Relaxed structures from a DFT study of the Σ31 (7-32)[11-2] symmetric tilt grain boundary in bcc Mo

They can include metastable forms and reference structures, such as a clean host or a free molecule. Learned potentials proposed many of the starting structures, and made any amorphous part.

One form of the boundary (Mo62), relaxed in r2SCAN:
62
Lattice="7.7178 0 0 1.2863 5.0642 0 0 0 25.325" pbc="T T T"
Mo 0.884 0.327 0.223
Mo 3.467 1.139 0.634
Mo 6.014 1.96 1.037
Mo 0.859 2.784 1.385
Mo 3.486 3.583 1.812
Mo 6.03 4.409 2.299
Mo 7.277 0.178 2.579
Mo 2.211 0.942 2.961
Mo 4.742 1.807 3.574
Mo 7.291 2.644 3.793
Mo 2.234 3.372 4.014
Mo 4.611 4.2 4.915
Mo 7.175 5.062 5.108
Mo 0.843 0.855 5.172
Mo 1.66 3.43 6.364
Mo 6.762 2.592 6.496
Mo 4.217 1.75 6.634
Mo 1.755 0.918 7.452
Mo 6.811 0.175 7.72
Mo 5.551 4.413 7.95
Mo 3.011 3.562 8.535
Mo 8.077 2.773 8.942
Mo 5.529 1.947 9.239
Mo 2.996 1.128 9.687
Mo 0.383 0.324 10.115
Mo 6.819 4.569 10.472
Mo 4.272 3.748 10.877
Mo 1.694 2.934 11.292
Mo 6.823 2.119 11.692
Mo 4.259 1.302 12.093
Mo 1.698 0.49 12.49
Mo 8.12 4.738 12.886
Mo 5.537 3.925 13.297
Mo 2.99 3.104 13.7
Mo 8.145 2.28 14.047
Mo 5.519 1.481 14.475
Mo 2.974 0.655 14.961
Mo 1.727 4.886 15.241
Mo 6.793 4.123 15.623
Mo 4.262 3.257 16.237
Mo 1.714 2.42 16.456
Mo 6.77 1.692 16.676
Mo 4.393 0.864 17.577
Mo 1.829 0.002 17.77
Mo 8.161 4.209 17.835
Mo 7.344 1.634 19.026
Mo 2.242 2.472 19.159
Mo 4.788 3.314 19.297
Mo 7.249 4.146 20.114
Mo 2.193 4.889 20.383
Mo 3.453 0.652 20.612
Mo 5.993 1.502 21.198
Mo 0.927 2.291 21.604
Mo 3.476 3.117 21.901
Mo 6.008 3.937 22.349
Mo 8.621 4.74 22.777
Mo 2.185 0.495 23.135
Mo 4.732 1.316 23.539
Mo 7.31 2.13 23.955
Mo 2.181 2.945 24.354
Mo 4.745 3.762 24.756
Mo 7.306 4.574 25.153

One form of the boundary (Mo64), relaxed in r2SCAN:
64
Lattice="7.7178 0 0 1.2863 5.0642 0 0 0 26.1157" pbc="T T T"
Mo 7.672 4.838 0.242
Mo 1.233 0.593 0.646
Mo 3.827 1.418 1.059
Mo 6.374 2.231 1.478
Mo 1.22 3.03 1.825
Mo 3.817 3.855 2.238
Mo 6.404 4.674 2.655
Mo 7.624 0.421 3.033
Mo 2.525 1.258 3.388
Mo 5.103 2.101 4.024
Mo 7.639 2.846 4.283
Mo 2.479 3.658 4.514
Mo 5.229 4.601 4.906
Mo 6.411 0.215 5.592
Mo 1.302 0.973 5.678
Mo 3.894 3.771 6.785
Mo 6.475 2.448 7.048
Mo 1.281 3.278 6.982
Mo 3.906 1.334 7.539
Mo 1.292 0.732 8.235
Mo 7.754 5 8.493
Mo 5.211 4.122 8.928
Mo 2.605 3.298 9.373
Mo 7.744 2.531 9.713
Mo 5.19 1.693 10.041
Mo 2.621 0.875 10.513
Mo 0.026 0.068 10.929
Mo 6.476 4.303 11.305
Mo 3.899 3.481 11.705
Mo 1.331 2.669 12.111
Mo 6.473 1.861 12.496
Mo 3.909 1.041 12.895
Mo 1.332 0.226 13.3
Mo 7.771 4.471 13.704
Mo 5.177 3.646 14.117
Mo 2.63 2.833 14.535
Mo 7.784 2.034 14.882
Mo 5.187 1.209 15.296
Mo 2.6 0.39 15.713
Mo 1.381 4.643 16.091
Mo 6.479 3.807 16.445
Mo 3.901 2.963 17.081
Mo 1.366 2.218 17.341
Mo 6.525 1.406 17.572
Mo 3.775 0.463 17.964
Mo 7.702 4.091 18.736
Mo 2.594 4.85 18.65
Mo 5.11 1.293 19.843
Mo 7.723 1.786 20.04
Mo 2.53 2.616 20.106
Mo 5.098 3.731 20.596
Mo 7.712 4.332 21.293
Mo 1.25 0.064 21.551
Mo 3.793 0.942 21.986
Mo 6.399 1.766 22.431
Mo 1.26 2.534 22.771
Mo 3.814 3.372 23.099
Mo 6.383 4.189 23.571
Mo 8.979 4.997 23.987
Mo 2.528 0.761 24.363
Mo 5.105 1.583 24.762
Mo 7.673 2.396 25.169
Mo 2.531 3.203 25.554
Mo 5.095 4.023 25.953

One form of the boundary (Mo130), relaxed in r2SCAN:
130
Lattice="7.7178 0 0 2.5726 10.1283 0 0 0 26.5475" pbc="T T T"
Mo 7.176 4.764 0.376
Mo 8.452 9.782 0.377
Mo 0.713 0.5 0.664
Mo 1.99 5.579 0.675
Mo 3.302 1.271 0.994
Mo 4.625 6.338 1.057
Mo 5.935 2.162 1.429
Mo 7.151 7.138 1.65
Mo 8.422 2.98 1.885
Mo 9.722 8.021 1.89
Mo 3.289 3.773 2.093
Mo 4.605 8.783 2.127
Mo 5.846 4.542 3.005
Mo 7.086 9.369 2.95
Mo 7.095 0.364 3.281
Mo 1.921 1.179 3.344
Mo 8.404 5.412 3.29
Mo 3.368 6.296 3.343
Mo 4.578 1.76 3.484
Mo 3.194 3.869 4.61
Mo 4.38 8.928 4.582
Mo 8.314 3.091 4.738
Mo 9.48 8.132 4.684
Mo 6.947 7.244 4.829
Mo 5.85 2.403 5.402
Mo 4.456 6.476 5.643
Mo 3.097 1.416 5.72
Mo 0.501 0.628 5.991
Mo 1.814 5.727 5.951
Mo 7.01 4.945 6.223
Mo 8.24 9.942 6.208
Mo 5.708 9.124 6.767
Mo 4.416 4.098 6.868
Mo 1.798 3.264 7.219
Mo 3.068 8.32 7.188
Mo 8.248 7.507 7.487
Mo 7.011 2.446 7.618
Mo 5.698 6.693 7.933
Mo 4.41 1.617 7.991
Mo 1.823 0.795 8.406
Mo 3.101 5.884 8.374
Mo 8.265 5.081 8.748
Mo 9.532 10.112 8.751
Mo 6.992 9.303 9.133
Mo 5.709 4.254 9.177
Mo 3.109 3.425 9.593
Mo 4.406 8.494 9.553
Mo 8.269 2.61 9.985
Mo 9.555 7.677 9.955
Mo 6.985 6.864 10.35
Mo 5.693 1.79 10.387
Mo 3.119 0.977 10.793
Mo 4.4 6.043 10.775
Mo 0.555 0.159 11.182
Mo 1.839 5.225 11.174
Mo 8.271 9.48 11.546
Mo 6.992 4.413 11.568
Mo 4.404 3.601 11.992
Mo 5.7 8.664 11.96
Mo 1.843 2.774 12.397
Mo 3.128 7.838 12.359
Mo 7.006 1.956 12.742
Mo 8.304 7.021 12.719
Mo 5.69 6.203 13.139
Mo 4.389 1.158 13.178
Mo 3.115 5.365 13.65
Mo 1.839 0.347 13.651
Mo 8.301 4.55 13.949
Mo 9.577 9.628 13.938
Mo 5.665 3.79 14.331
Mo 6.988 8.857 14.268
Mo 4.356 7.966 14.702
Mo 3.139 2.99 14.924
Mo 0.568 2.107 15.164
Mo 1.869 7.148 15.159
Mo 5.685 1.345 15.4
Mo 7.002 6.356 15.367
Mo 3.204 0.76 16.224
Mo 4.444 5.586 16.279
Mo 6.922 3.832 16.616
Mo 1.886 4.716 16.564
Mo 8.37 8.95 16.618
Mo 3.195 9.764 16.554
Mo 5.713 8.368 16.757
Mo 5.911 1.201 17.856
Mo 7.097 6.26 17.884
Mo 0.81 1.997 17.958
Mo 1.976 7.037 18.012
Mo 3.343 2.885 18.103
Mo 4.441 7.725 18.676
Mo 5.835 3.652 18.917
Mo 7.193 8.712 18.994
Mo 8.477 4.402 19.225
Mo 9.789 9.5 19.264
Mo 2.05 0.186 19.482
Mo 3.281 5.184 19.497
Mo 4.582 1.005 20.041
Mo 5.875 6.03 20.142
Mo 7.222 1.808 20.462
Mo 8.492 6.864 20.492
Mo 2.043 2.622 20.761
Mo 3.279 7.683 20.891
Mo 4.592 3.436 21.207
Mo 5.88 8.511 21.265
Mo 7.189 4.245 21.648
Mo 8.468 9.334 21.68
Mo 0.759 0.016 22.025
Mo 2.025 5.048 22.021
Mo 3.298 0.825 22.407
Mo 4.581 5.874 22.451
Mo 5.884 1.634 22.827
Mo 7.181 6.703 22.867
Mo 0.735 2.451 23.229
Mo 2.022 7.519 23.259
Mo 3.305 3.265 23.623
Mo 4.597 8.338 23.661
Mo 5.89 4.085 24.049
Mo 7.172 9.152 24.067
Mo 8.452 4.904 24.447
Mo 9.735 9.969 24.455
Mo 2.019 0.648 24.819
Mo 3.299 5.715 24.842
Mo 4.591 1.464 25.234
Mo 5.887 6.527 25.266
Mo 7.163 2.29 25.633
Mo 8.447 7.355 25.671
Mo 1.986 3.107 25.993
Mo 3.284 8.172 26.015
Mo 4.6 3.926 26.412
Mo 5.902 8.971 26.452

One form of the boundary (Mo64), relaxed in r2SCAN:
64
Lattice="7.7178 0 0 1.2863 5.0642 0 0 0 26.0866" pbc="T T T"
Mo 0.63 0.314 0.169
Mo 3.211 1.134 0.572
Mo 5.805 1.963 0.977
Mo 8.329 2.771 1.364
Mo 3.219 3.6 1.749
Mo 5.798 4.416 2.301
Mo 7.048 0.149 2.59
Mo 1.913 0.929 2.891
Mo 4.57 1.825 3.258
Mo 7.069 2.611 3.854
Mo 1.941 3.343 4.035
Mo 0.653 0.713 5.302
Mo 3.332 1.072 5.302
Mo 4.535 3.598 5.302
Mo 7.134 5.038 5.302
Mo 1.941 3.343 6.569
Mo 7.069 2.611 6.75
Mo 4.57 1.825 7.346
Mo 1.913 0.929 7.712
Mo 7.048 0.149 8.014
Mo 5.798 4.416 8.303
Mo 3.219 3.6 8.855
Mo 8.329 2.771 9.239
Mo 5.805 1.963 9.627
Mo 3.211 1.134 10.032
Mo 0.63 0.314 10.435
Mo 7.069 4.58 10.806
Mo 4.509 3.764 11.215
Mo 1.925 2.939 11.622
Mo 7.079 2.125 12.025
Mo 4.496 1.301 12.432
Mo 1.936 0.484 12.841
Mo 8.374 4.75 13.213
Mo 5.793 3.93 13.615
Mo 3.199 3.101 14.02
Mo 0.675 2.294 14.408
Mo 5.785 1.464 14.792
Mo 3.207 0.649 15.344
Mo 1.956 4.915 15.633
Mo 7.092 4.135 15.935
Mo 4.434 3.239 16.302
Mo 1.935 2.453 16.897
Mo 7.063 1.721 17.078
Mo 1.87 0.026 18.345
Mo 4.469 1.466 18.345
Mo 5.672 3.993 18.345
Mo 8.351 4.351 18.345
Mo 7.063 1.721 19.612
Mo 1.935 2.453 19.793
Mo 4.434 3.239 20.389
Mo 7.092 4.135 20.756
Mo 1.956 4.915 21.057
Mo 3.207 0.649 21.346
Mo 5.785 1.464 21.898
Mo 0.675 2.294 22.283
Mo 3.199 3.101 22.67
Mo 5.793 3.93 23.075
Mo 8.374 4.75 23.478
Mo 1.936 0.484 23.849
Mo 4.496 1.301 24.258
Mo 7.079 2.125 24.665
Mo 1.925 2.939 25.069
Mo 4.509 3.764 25.476
Mo 7.069 4.58 25.884

The cleaved cell (Mo62), relaxed in r2SCAN:
62
Lattice="7.7178 0 0 1.2863 5.0642 0 0 0 38.325" pbc="T T F"
Mo 1.669 3.416 7.054
Mo 6.913 2.596 7.416
Mo 4.282 1.761 7.782
Mo 1.723 1.011 8.082
Mo 6.861 0.154 8.4
Mo 5.549 4.42 8.797
Mo 2.951 3.587 9.193
Mo 8.058 2.742 9.631
Mo 5.486 1.937 10.017
Mo 2.919 1.126 10.441
Mo 0.359 0.303 10.828
Mo 6.79 4.56 11.221
Mo 4.238 3.742 11.639
Mo 1.672 2.925 12.037
Mo 6.815 2.108 12.438
Mo 4.233 1.293 12.844
Mo 1.674 0.484 13.241
Mo 8.1 4.73 13.628
Mo 5.51 3.913 14.036
Mo 2.96 3.094 14.437
Mo 8.11 2.273 14.789
Mo 5.488 1.468 15.217
Mo 2.94 0.648 15.697
Mo 1.693 4.877 15.979
Mo 6.759 4.114 16.371
Mo 4.226 3.248 16.981
Mo 1.679 2.41 17.198
Mo 6.742 1.682 17.424
Mo 4.363 0.858 18.315
Mo 1.798 0 18.504
Mo 8.133 4.209 18.577
Mo 7.358 1.648 19.769
Mo 2.26 2.483 19.891
Mo 4.806 3.324 20.029
Mo 7.258 4.156 20.864
Mo 2.199 4.895 21.126
Mo 3.455 0.661 21.352
Mo 5.994 1.515 21.942
Mo 0.929 2.298 22.354
Mo 3.473 3.125 22.646
Mo 6.01 3.941 23.096
Mo 8.624 4.75 23.525
Mo 2.19 0.503 23.888
Mo 4.741 1.321 24.289
Mo 7.328 2.14 24.699
Mo 2.192 2.958 25.091
Mo 4.751 3.766 25.485
Mo 7.331 4.58 25.888
Mo 0.902 0.334 26.289
Mo 3.469 1.151 26.687
Mo 6.019 1.969 27.104
Mo 0.874 2.776 27.499
Mo 3.434 3.6 27.886
Mo 6.004 4.41 28.308
Mo 7.286 0.151 28.694
Mo 2.18 0.996 29.133
Mo 4.777 1.83 29.528
Mo 7.375 2.625 29.924
Mo 2.237 3.486 30.246
Mo 4.798 4.235 30.545
Mo 6.137 0.002 30.91
Mo 0.897 0.819 31.271
